Relaxed crystal structures

CoCu2GeAs3 (P4/nmm), relaxed in r2SCAN+rVV10:
{"group": "P4/nmm", "origin": 2, "cell": {"a": 3.686, "c": 16.927}, "sites": [["Co", "2a", 0.75, 0.25, 0], ["Cu", "2b", 0.75, 0.25, 0.5], ["Cu", "2c", 0.25, 0.25, 0.3924], ["Ge", "2c", 0.25, 0.25, 0.7697], ["As", "2c", 0.25, 0.25, 0.2515], ["As", "2c", 0.25, 0.25, 0.6029], ["As", "2c", 0.25, 0.25, 0.9215]]}

CoCu2GeAs3 (Pc), relaxed in r2SCAN+rVV10:
{"group": "Pc", "cell": {"a": 6.029, "b": 5.99, "c": 5.978, "beta": 98.37}, "sites": [["Co", "2a", 0, 0.2616, 0], ["As", "2a", 0.0805, 0.8914, 0.876], ["As", "2a", 0.8989, 0.6172, 0.1221], ["Ge", "2a", 0.3603, 0.4381, 0.0832], ["As", "2a", 0.6491, 0.1351, 1.0572], ["Cu", "2a", 0.3231, 0.8111, 0.2537], ["Cu", "2a", 0.5249, 0.7714, 0.9293]]}

CoCu2GeAs3 (Imm2), relaxed in r2SCAN+rVV10:
{"group": "Imm2", "cell": {"a": 3.871, "b": 3.711, "c": 17.686}, "sites": [["Cu", "2b", 0, 0.5, -0.0163], ["Cu", "2b", 0, 0.5, 0.5], ["As", "2a", 0, 0, 0.0816], ["Ge", "2b", 0, 0.5, 0.1726], ["As", "2a", 0, 0, 0.7583], ["Co", "2b", 0, 0.5, 0.8356], ["As", "2a", 0, 0, 0.4062]]}

CoCu2GeAs3 (P2/c), relaxed in r2SCAN+rVV10:
{"group": "P2/n", "cell": {"a": 8.329, "b": 6.612, "c": 8.354, "beta": 89.86}, "sites": [["Co", "2a", 0, 0, 0], ["Co", "2d", 0.5, 0, 0], ["As", "4g", 0.8942, 0.0688, 0.7505], ["As", "4g", 0.2524, 0.1001, 0.8973], ["As", "4g", 0.9543, 0.3264, 0.1143], ["Ge", "4g", 0.5651, 0.3306, 0.0746], ["Cu", "4g", 0.8925, 0.4321, 0.7295], ["Cu", "4g", 0.2237, 0.4351, 1.0071]]}

CoCu2As4 (P2/c), no spin, relaxed in r2SCAN+rVV10:
{"group": "P2/n", "cell": {"a": 8.391, "b": 6.612, "c": 8.397, "beta": 91.69}, "sites": [["Co", "2a", 0, 0, 0], ["Co", "2d", 0.5, 0, 0], ["As", "4g", 0.895, 0.0824, 0.7466], ["As", "4g", 0.2495, 0.1072, 0.8974], ["As", "4g", 0.9288, 0.3162, 0.09], ["As", "4g", 0.539, 0.3184, 0.1119], ["Cu", "4g", 0.8913, 0.4441, 0.7751], ["Cu", "4g", 0.2747, 0.4498, 0.9978]]}

CoCu2GeAs3 (C2/m), relaxed in r2SCAN+rVV10:
{"group": "C2/m", "cell": {"a": 11.393, "b": 8.242, "c": 23.639, "beta": 80.66}, "sites": [["Co", "4e", 0.25, 0.25, 0], ["Co", "8j", 0.9584, 0.25, 0.1246], ["Co", "8j", 0.1666, 0.2516, 0.2465], ["As", "8j", 0.0623, 0.3429, 0.0379], ["As", "4i", 0.2304, 0, 0.0472], ["As", "8j", 0.8019, 0.1498, 0.0843], ["As", "4i", 0.0535, 0, 0.1226], ["As", "4i", 0.3622, 0, 0.1264], ["As", "8j", 0.1172, 0.3504, 0.1624], ["As", "4i", 0.1843, 0, 0.201], ["As", "8j", 0.8555, 0.1569, 0.2124], ["As", "8j", -0.0173, 0.1552, 0.2897], ["As", "4i", 0.6273, 0, 0.291], ["Ge", "8j", 0.2262, 0.1523, 0.3291], ["Cu", "4i", 0.4133, 0, 0.3276], ["Cu", "8j", 0.8818, 0.2302, 0.3865], ["Cu", "8j", 0.1391, 0.2563, 0.4201], ["Cu", "4i", 0.0441, 0, 0.3972], ["Cu", "4i", 0.2644, 0, 0.4322], ["Ge", "4i", 0.4899, 0, 0.4138], ["Ge", "4i", 0.7413, 0, 0.3765], ["Cu", "4i", 0.1506, 0, 0.5374], ["Cu", "4i", 0.3789, 0, 0.515], ["Ge", "4h", 0, 0.1777, 0.5], ["Cu", "4f", 0.25, 0.25, 0.5]]}

CoCu2GeAs3 (C2/m), relaxed in r2SCAN+rVV10:
{"group": "C2/m", "cell": {"a": 11.521, "b": 8.242, "c": 23.233, "beta": 81.62}, "sites": [["Co", "4e", 0.25, 0.25, 0], ["Co", "8j", 0.9633, 0.2495, 0.1256], ["Co", "8j", 0.1758, 0.2531, 0.2505], ["As", "4i", 0.1546, 0, 0.0021], ["As", "8j", 0.909, 0.3497, 0.0399], ["As", "4i", 0.9805, 0, 0.0777], ["As", "8j", 0.649, 0.1574, 0.0877], ["As", "8j", 0.7778, 0.1547, 0.1637], ["As", "4i", 0.4442, 0, 0.1738], ["As", "8j", 0.0213, 0.1499, 0.2099], ["As", "4i", 0.2644, 0, 0.2464], ["As", "4i", 0.5752, 0, 0.2556], ["As", "8j", 0.3358, 0.345, 0.2952], ["Ge", "4i", 0.3876, 0, 0.3293], ["Ge", "8j", 0.0692, 0.1527, 0.334], ["Cu", "8j", 0.3903, 0.2525, 0.3973], ["Cu", "8j", 0.1538, 0.2597, 0.4139], ["Cu", "4i", 0.262, 0, 0.4228], ["Cu", "4i", 0.045, 0, 0.4264], ["Ge", "4i", 0.5259, 0, 0.411], ["Cu", "4i", 0.7621, 0, 0.3878], ["Ge", "4i", 0.1469, 0, 0.522], ["Cu", "4i", 0.3827, 0, 0.5017], ["Cu", "4h", 0, 0.2341, 0.5], ["Cu", "4f", 0.25, 0.25, 0.5]]}

CoAs2 (P21/c), no spin, relaxed in r2SCAN+rVV10:
{"group": "P2_1/c", "cell": {"a": 5.869, "b": 5.831, "c": 5.92, "beta": 115.91}, "sites": [["Co", "4e", 0.2714, 0.0011, 0.2845], ["As", "4e", 0.3428, 0.3654, 0.1743], ["As", "4e", 0.1541, 0.6327, 0.3666]]}

CoCu2GeAs3 (P-1), relaxed in r2SCAN+rVV10:
{"group": "P-1", "cell": {"a": 7.103, "b": 7.163, "c": 23.174, "alpha": 82.48, "beta": 85.66, "gamma": 70.39}, "sites": [["Co", "1c", 0, 0.5, 0], ["Co", "1d", 0.5, 0, 0], ["Co", "2i", 0.7362, 0.2022, 0.1256], ["Co", "2i", 0.2363, 0.702, 0.1257], ["Co", "2i", -0.0347, 0.4081, 0.2495], ["Co", "2i", 0.4782, 0.9, 0.2483], ["As", "2i", 0.7287, 0.4034, 0.0379], ["As", "2i", 0.4136, 0.7188, 0.0378], ["As", "2i", 0.2409, 0.2282, 0.0484], ["As", "2i", 0.6713, 0.9493, 0.085], ["As", "2i", 0.9719, 0.6472, 0.0853], ["As", "2i", 0.0812, 0.047, 0.1239], ["As", "2i", 0.3881, 0.3542, 0.129], ["As", "2i", 0.8033, 0.4594, 0.1634], ["As", "2i", 0.5041, 0.7607, 0.1628], ["As", "2i", 0.2254, 0.1703, 0.2044], ["As", "2i", 0.7478, 0.0008, 0.2143], ["As", "2i", 0.0639, 0.6814, 0.2151], ["As", "2i", 0.8205, 0.1733, 0.2918], ["As", "2i", 0.2561, 0.7497, 0.2899], ["As", "2i", 0.7013, 0.6233, 0.2997], ["Ge", "2i", 0.1289, 0.3462, 0.3362], ["Ge", "2i", 0.4699, 0.0679, 0.3293], ["Cu", "2i", 0.5001, 0.3997, 0.328], ["Cu", "2i", 0.0578, 0.9771, 0.3615], ["Ge", "2i", 0.8015, 0.7853, 0.3751], ["Cu", "2i", 0.5771, 0.5612, 0.4133], ["Cu", "2i", 0.2007, 0.6011, 0.3834], ["Cu", "2i", 0.9582, 0.4437, 0.4312], ["Ge", "2i", 0.5709, 0.2274, 0.4376], ["Cu", "2i", 0.2601, 0.1485, 0.4296], ["Cu", "2i", 0.9206, 0.1132, 0.4538], ["Cu", "2i", 0.5742, 0.8723, 0.4611], ["Ge", "2i", 0.2625, 0.8071, 0.4508], ["Cu", "2i", 0.9407, 0.7519, 0.471], ["Cu", "2i", 0.7284, 0.5433, 0.5153]]}

CoCu2GeAs3 (C2/m), relaxed in r2SCAN+rVV10:
{"group": "C2/m", "cell": {"a": 11.549, "b": 8.108, "c": 23.579, "beta": 85.58}, "sites": [["Co", "4e", 0.25, 0.25, 0], ["Co", "8j", 0.9812, 0.2499, 0.1237], ["Co", "8j", 0.2118, 0.2553, 0.2438], ["As", "8j", 0.0693, 0.3414, 0.0373], ["As", "4i", 0.2391, 0, 0.0476], ["As", "8j", 0.8177, 0.1514, 0.0836], ["As", "4i", 0.0769, 0, 0.1218], ["As", "4i", 0.3831, 0, 0.1264], ["As", "8j", 0.1478, 0.3492, 0.1602], ["As", "4i", 0.2184, 0, 0.2003], ["As", "8j", 0.8929, 0.1583, 0.2108], ["As", "8j", 1.0302, 0.1998, 0.2871], ["As", "4i", 0.6766, 0, 0.2954], ["Ge", "8j", 0.275, 0.1727, 0.3301], ["Cu", "4i", 0.464, 0, 0.323], ["Cu", "8j", 0.9367, 0.2321, 0.3835], ["Cu", "8j", 0.1435, 0.2577, 0.4149], ["Cu", "4i", 0.0829, 0, 0.3622], ["Cu", "4i", 0.2749, 0, 0.4182], ["Ge", "4i", 0.4961, 0, 0.4259], ["Cu", "4i", 0.7756, 0, 0.3843], ["Ge", "4i", 0.9388, 0, 0.451], ["Cu", "4i", 0.3487, 0, 0.5142], ["Cu", "4h", 0, 0.2534, 0.5], ["Ge", "4f", 0.25, 0.25, 0.5]]}

CoCu2GeAs3 (P-1), relaxed in r2SCAN+rVV10:
{"group": "P-1", "cell": {"a": 7.169, "b": 7.157, "c": 22.669, "alpha": 86.43, "beta": 86.32, "gamma": 70.24}, "sites": [["Co", "1c", 0, 0.5, 0], ["Co", "1d", 0.5, 0, 0], ["Co", "2i", 0.7314, 0.232, 0.127], ["Co", "2i", 0.2314, 0.7321, 0.1276], ["Co", "2i", 0.9554, 0.4683, 0.253], ["Co", "2i", 0.4694, 0.9583, 0.2529], ["As", "2i", 0.7275, 0.4126, 0.0381], ["As", "2i", 0.4125, 0.7276, 0.0384], ["As", "2i", 0.2393, 0.2396, 0.0494], ["As", "2i", 0.6677, 0.9694, 0.0861], ["As", "2i", 0.9691, 0.6687, 0.0863], ["As", "2i", 0.0765, 0.0771, 0.126], ["As", "2i", 0.3838, 0.3844, 0.1311], ["As", "2i", 0.7979, 0.4989, 0.165], ["As", "2i", 0.4975, 0.7987, 0.1655], ["As", "2i", 0.2187, 0.2198, 0.208], ["As", "2i", 0.7325, 0.0528, 0.217], ["As", "2i", 0.0516, 0.7356, 0.2182], ["As", "2i", 0.7845, 0.2623, 0.2905], ["As", "2i", 0.2495, 0.8106, 0.2926], ["As", "2i", 0.6889, 0.6918, 0.3042], ["Ge", "2i", 0.1257, 0.4338, 0.3396], ["Ge", "2i", 0.4259, 0.1196, 0.3438], ["Cu", "2i", 0.4569, 0.4755, 0.3316], ["Cu", "2i", 0.0517, 1.0793, 0.3548], ["Ge", "2i", 0.8425, 0.8386, 0.3737], ["Cu", "2i", 0.5996, 0.6012, 0.4136], ["Cu", "2i", 0.1935, 0.6937, 0.3956], ["Ge", "2i", 0.9135, 0.3437, 0.4365], ["Cu", "2i", 0.6749, 0.2153, 0.3957], ["Cu", "2i", 0.243, 0.1257, 0.4412], ["Cu", "2i", 0.9464, -0.0294, 0.4555], ["Cu", "2i", 0.5923, 0.9378, 0.4533], ["Ge", "2i", 0.328, 0.7908, 0.4823], ["Cu", "2i", 0.9002, 0.6497, 0.473], ["Cu", "2i", 0.6212, 0.584, 0.535]]}

NiCu2GeAs3 (Pc), no spin, relaxed in r2SCAN+rVV10:
{"group": "Pc", "cell": {"a": 6.054, "b": 5.988, "c": 6.037, "beta": 96.26}, "sites": [["Ni", "2a", 0, 0.2649, 0], ["As", "2a", 0.1031, 0.8874, 0.8771], ["As", "2a", 0.8944, 0.6269, 0.1172], ["Ge", "2a", 0.3588, 0.4398, 0.1011], ["As", "2a", 0.6524, 0.1352, 1.0819], ["Cu", "2a", 0.3458, 0.8091, 0.279], ["Cu", "2a", 0.5244, 0.775, 0.9408]]}

NiCu2GeAs3 (P-1), no spin, relaxed in r2SCAN+rVV10:
{"group": "P-1", "cell": {"a": 7.267, "b": 7.135, "c": 23.034, "alpha": 86.53, "beta": 86.48, "gamma": 70.34}, "sites": [["Ni", "1c", 0, 0.5, 0], ["Ni", "1d", 0.5, 0, 0], ["Ni", "2i", 0.7305, 0.2318, 0.1274], ["Ni", "2i", 0.2303, 0.7323, 0.1281], ["Ni", "2i", 0.954, 0.4732, 0.2515], ["Ni", "2i", 0.4751, 0.958, 0.253], ["As", "2i", 0.7232, 0.4151, 0.0382], ["As", "2i", 0.415, 0.7231, 0.0388], ["As", "2i", 0.2408, 0.2411, 0.0515], ["As", "2i", 0.6651, 0.967, 0.0871], ["As", "2i", 0.967, 0.6671, 0.0872], ["As", "2i", 0.0797, 0.0821, 0.1281], ["As", "2i", 0.3814, 0.3818, 0.1316], ["As", "2i", 0.7988, 0.5032, 0.1638], ["As", "2i", 0.5004, 0.8002, 0.1647], ["As", "2i", 0.2195, 0.2207, 0.2089], ["As", "2i", 0.7403, 0.0521, 0.2188], ["As", "2i", 0.0508, 0.7442, 0.2197], ["As", "2i", 0.7816, 0.2664, 0.2917], ["As", "2i", 0.2534, 0.8083, 0.2932], ["As", "2i", 0.6922, 0.694, 0.3079], ["Ge", "2i", 0.119, 0.4276, 0.3404], ["Ge", "2i", 0.4229, 0.1087, 0.3486], ["Cu", "2i", 0.4515, 0.4762, 0.3321], ["Cu", "2i", 0.0422, 0.0734, 0.3547], ["Ge", "2i", 0.8701, 0.7902, 0.3826], ["Cu", "2i", 0.6041, 0.5971, 0.4183], ["Cu", "2i", 0.2262, 0.7373, 0.3993], ["Ge", "2i", 0.9279, 0.3304, 0.438], ["Cu", "2i", 0.6881, 0.2067, 0.3923], ["Cu", "2i", 0.2403, 0.0677, 0.4421], ["Cu", "2i", 0.9372, 0.9621, 0.4584], ["Cu", "2i", 0.5881, 0.9472, 0.4519], ["Cu", "2i", 0.3422, 0.7506, 0.4974], ["Cu", "2i", 0.8547, 0.6497, 0.4852], ["Ge", "2i", 0.6228, 0.5952, 0.5554]]}

CoCu2GeAs3 (P21/c), relaxed in r2SCAN+rVV10:
{"group": "P2_1/c", "cell": {"a": 25.421, "b": 5.846, "c": 5.86, "beta": 93.9}, "sites": [["Co", "4e", 0.0484, 0.0021, 0.3966], ["Co", "4e", 0.1592, 0.5064, 0.6068], ["Cu", "4e", 0.3513, 0.5865, 0.2636], ["Cu", "4e", 0.3904, 0.2305, 0.4666], ["Cu", "4e", 0.4417, 0.5423, 0.7151], ["Cu", "4e", 0.4928, 0.2341, 0.4977], ["Ge", "4e", 0.2457, 0.0828, 0.2425], ["Ge", "4e", 0.4441, 0.5243, 0.2448], ["As", "4e", 0.0327, 0.1336, 0.7533], ["As", "4e", 0.0718, 0.6366, 0.5364], ["As", "4e", 0.1367, 0.1394, 0.4628], ["As", "4e", 0.1771, 0.63, 0.247], ["As", "4e", 0.2635, 0.0174, 0.6581], ["As", "4e", 0.3422, 0.515, 0.6818]]}
